Relaxed structures: amorphous Si92Zn8 oxide

A learned potential made each cell by melting and quenching, and DFT then relaxed it at 0 K.

A cell of the glass, with its volume free (O67Si32Zn3), relaxed in r2SCAN+rVV10:
102
Lattice="11.3899 0 0 0 11.3899 0 0 0 11.3899" pbc="T T T"
Si 10.29 3.801 0.424
O 3.043 5.544 0.402
O 7.143 1.141 0.583
O 7.694 6.407 0.74
O 5.333 7.57 0.673
Si 11.25 8.249 0.738
Si 6.894 7.843 0.792
O 4.597 10.151 0.803
Si 4.119 8.648 0.948
O 0.93 7.054 1.033
Si 3.069 4.089 1.079
O 9.807 7.72 1.192
Zn 6.035 11.179 1.175
Si 10.989 1.119 1.336
O 10.13 2.498 1.32
O 9.814 5.024 1.294
Si 9.07 6.393 1.652
O 0.134 9.508 1.69
O 1.077 1.414 1.982
O 1.749 3.918 2.005
O 4.324 3.67 2.051
O 7.223 8.394 2.27
O 10.201 0.209 2.392
O 3.602 8.447 2.474
Si 1.409 2.65 2.974
Si 10.759 10.195 2.952
O 7.026 10.788 3.012
O 5.128 1.259 3.123
O 8.953 6.494 3.248
Si 4.369 2.705 3.358
Si 7.809 9.359 3.4
O 9.399 9.459 3.446
O 2.811 2.402 3.801
O 0.078 2.97 3.843
Si 5.831 0.038 3.962
Si 3.966 8.834 3.994
O 0.433 10.369 4.124
O 4.755 10.273 4.201
O 5.272 3.495 4.454
O 4.973 7.656 4.51
O 9.246 4.379 4.629
Si 8.775 5.926 4.747
O 9.15 1.835 4.843
O 7.306 8.843 4.842
O 2.609 8.952 4.794
Si 10.195 3.086 4.851
O 7.214 6.219 5.113
O 6.66 0.593 5.216
Si 6.36 7.601 5.345
Si 1.193 9.549 5.321
O 0.296 8.188 5.48
Si 7.915 1.433 5.829
O 9.654 6.64 5.904
Si 5.678 3.387 6.009
O 7.159 2.808 6.304
O 10.922 3.215 6.298
O 0.666 5.662 6.256
Si 11.152 7.033 6.42
O 4.504 2.406 6.629
O 1.306 10.472 6.584
O 5.515 4.782 6.802
O 6.008 7.802 6.891
O 8.556 0.544 6.986
O 2.095 3.545 6.987
Si 0.603 4.22 6.961
Si 3.366 2.872 7.646
O 3.633 8.915 7.693
O 11.185 7.525 7.96
Si 4.865 8.026 8.048
Zn 2.253 10.06 8.159
Si 5.358 5.176 8.375
Si 8.76 0.035 8.502
O 0.085 4.451 8.472
O 4.469 6.495 8.508
O 8 10 8.729
O 4.184 3.95 8.804
O 3.211 1.815 8.868
O 10.292 11.182 8.858
O 0.196 1.969 9.185
O 6.667 5.037 9.241
O 5.753 8.585 9.279
O 8.076 1.215 9.42
Si 11.217 7.178 9.543
Si 11.14 3.422 9.646
O 1.506 10.992 9.56
Si 0.158 0.384 9.703
Zn 8.372 5.421 9.745
Si 6.817 9.642 9.774
O 9.943 6.303 9.946
O 1.318 6.528 9.905
Si 4.114 2.643 9.96
O 5.63 2.221 10.098
O 6.096 11.069 10.064
O 9.571 3.616 10.29
Si 6.805 1.12 10.421
O 11.215 8.519 10.521
O 0.388 3.86 11.1
O 7.428 8.978 11.141
O 3.263 3.02 11.237
O 11.081 0.494 11.266
Si 2.097 6.785 11.314
O 2.988 8.14 11.282

A cell of the glass, with its volume free (O66Si32Zn2), relaxed in r2SCAN+rVV10:
100
Lattice="11.4123 0 0 0 11.4123 0 0 0 11.4123" pbc="T T T"
Si 2.918 8.134 0.235
O 1.8 9.322 0.335
Si 7.793 9.983 0.484
O 2.254 6.725 0.619
Si 5.785 2.19 0.656
Si 0.239 9.58 0.679
Si 10.099 0.626 0.751
O 8.51 8.629 0.997
O 8.7 11.227 0.954
O 6.332 9.947 1.156
O 4.121 8.385 1.32
O 11.321 11.071 1.259
O 6.832 5.442 1.353
Si 3.314 1.012 1.453
O 7.159 2.116 1.464
O 3.968 10.959 1.528
O 9.847 2.014 1.565
O 4.497 2.141 1.678
O 11.085 8.429 1.687
Si 4.901 9.703 1.833
O 9.339 6.335 1.876
Si 9.572 7.946 2.009
Zn 3.06 6.091 2.068
Si 8.479 2.451 2.346
Si 8.019 5.549 2.44
O 2.087 1.047 2.501
O 8.473 4.026 2.784
O 5 9.506 3.419
O 3.805 5.454 3.498
O 8.417 1.507 3.639
O 7.37 6.527 3.585
O 9.244 8.351 3.551
Si 2.226 0.865 4.118
O 3.746 0.308 4.326
Si 8.246 7.536 4.544
O 2.011 2.36 4.641
Si 4.328 10.242 4.685
O 1.233 11.227 4.929
Si 4.092 5.342 5.052
Si 8.338 1.463 5.239
O 5.5 4.551 5.234
O 3.022 9.41 5.231
O 9.029 6.437 5.421
O 7.535 8.646 5.479
O 8.015 11.332 5.618
O 7.259 2.557 5.707
O 5.568 10.343 5.673
O 2.852 4.562 5.811
O 4.219 6.804 5.793
O 9.769 1.915 5.854
Si 1.608 9.948 5.89
Si 1.921 3.259 5.98
O 0.495 8.757 6.023
Si 7.084 10.091 6.086
Si 6.064 3.472 6.302
O 0.374 3.613 6.26
O 4.853 2.428 6.508
Si 10.427 2.993 6.86
Si 9.448 5.893 6.86
O 9.427 4.28 7.039
O 10.968 6.407 7.031
O 3.993 0.153 7.192
O 2.366 2.311 7.216
Si 3.696 7.336 7.223
Si 0.578 7.634 7.239
O 2.098 7.136 7.299
Si 3.843 1.732 7.498
O 1.894 10.263 7.485
O 4.105 8.876 7.649
O 6.441 4.191 7.668
O 7.077 10.096 7.709
O 8.326 6.447 7.894
Si 3.44 10.305 8.04
O 10.616 2.268 8.294
O 4.403 6.436 8.374
O 9.498 9.645 8.461
O 8.549 0.663 8.72
O 0.185 8.157 8.721
Si 8.168 10.513 8.816
Zn 7.597 3.68 8.911
O 4.116 1.943 9.073
Si 9.589 1.719 9.439
Si 7.873 6.824 9.393
O 6.463 7.646 9.505
Si 10.277 8.664 9.476
O 3.716 10.771 9.582
Si 4.917 7.102 9.748
O 9.209 7.528 9.982
O 8.722 2.901 10.065
Si 4.043 0.825 10.23
O 7.519 5.429 10.214
O 3.746 8.121 10.239
O 7.648 10.085 10.289
O 10.408 0.955 10.608
O 10.764 9.486 10.752
O 5.045 5.996 10.932
O 5.493 0.972 11.005
O 5.861 3.554 11.176
O 2.867 1.178 11.307
Si 6.319 5.089 11.304
